Relaxed crystal structures

NaWO3 (Pm-3m), relaxed in r2SCAN+rVV10:
{"group": "Pm-3m", "cell": {"a": 3.869}, "sites": [["Na", "1a", 0, 0, 0], ["W", "1b", 0.5, 0.5, 0.5], ["O", "3c", 0, 0.5, 0.5]]}

Na2BaO (P4/nmm), relaxed in r2SCAN+rVV10:
{"group": "P4/nmm", "origin": 2, "cell": {"a": 4.701, "c": 11.761}, "sites": [["O", "2a", 0.75, 0.25, 0], ["Ba", "2c", 0.25, 0.25, 0.0837], ["Na", "2c", 0.25, 0.25, 0.7418], ["Na", "2c", 0.25, 0.25, 0.4357]]}

NaReO3 (Pm-3m), relaxed in r2SCAN+rVV10:
{"group": "Pm-3m", "cell": {"a": 3.833}, "sites": [["Na", "1a", 0, 0, 0], ["Re", "1b", 0.5, 0.5, 0.5], ["O", "3c", 0, 0.5, 0.5]]}

Na4Ba2O (P-3m1), relaxed in r2SCAN+rVV10:
{"group": "P-3m1", "cell": {"a": 3.883, "c": 19.31}, "sites": [["O", "1a", 0, 0, 0], ["Ba", "2d", "1/3", "2/3", 0.0787], ["Na", "2c", 0, 0, 0.2649], ["Na", "2d", "1/3", "2/3", 0.4221]]}

Na2BaO (P4/nmm), relaxed in r2SCAN+rVV10:
{"group": "P4/nmm", "origin": 2, "cell": {"a": 3.881, "c": 15.208}, "sites": [["Ba", "2c", 0.25, 0.25, 0.0894], ["O", "2c", 0.25, 0.25, 0.9179], ["Na", "2c", 0.25, 0.25, 0.7452], ["Na", "2c", 0.25, 0.25, 0.4158]]}

Na3O (P-3m1), relaxed in r2SCAN+rVV10:
{"group": "P-3m1", "cell": {"a": 3.791, "c": 13.136}, "sites": [["O", "2d", "1/3", "2/3", 0.122], ["Na", "2d", "1/3", "2/3", 0.9385], ["Na", "2c", 0, 0, 0.184], ["Na", "2d", "1/3", "2/3", 0.3879]]}

Na2BaO (P4/nmm), relaxed in PBEsol:
{"group": "P4/nmm", "origin": 2, "cell": {"a": 3.845, "c": 15.302}, "sites": [["Ba", "2c", 0.25, 0.25, 0.0885], ["O", "2c", 0.25, 0.25, 0.9215], ["Na", "2c", 0.25, 0.25, 0.7408], ["Na", "2c", 0.25, 0.25, 0.4179]]}
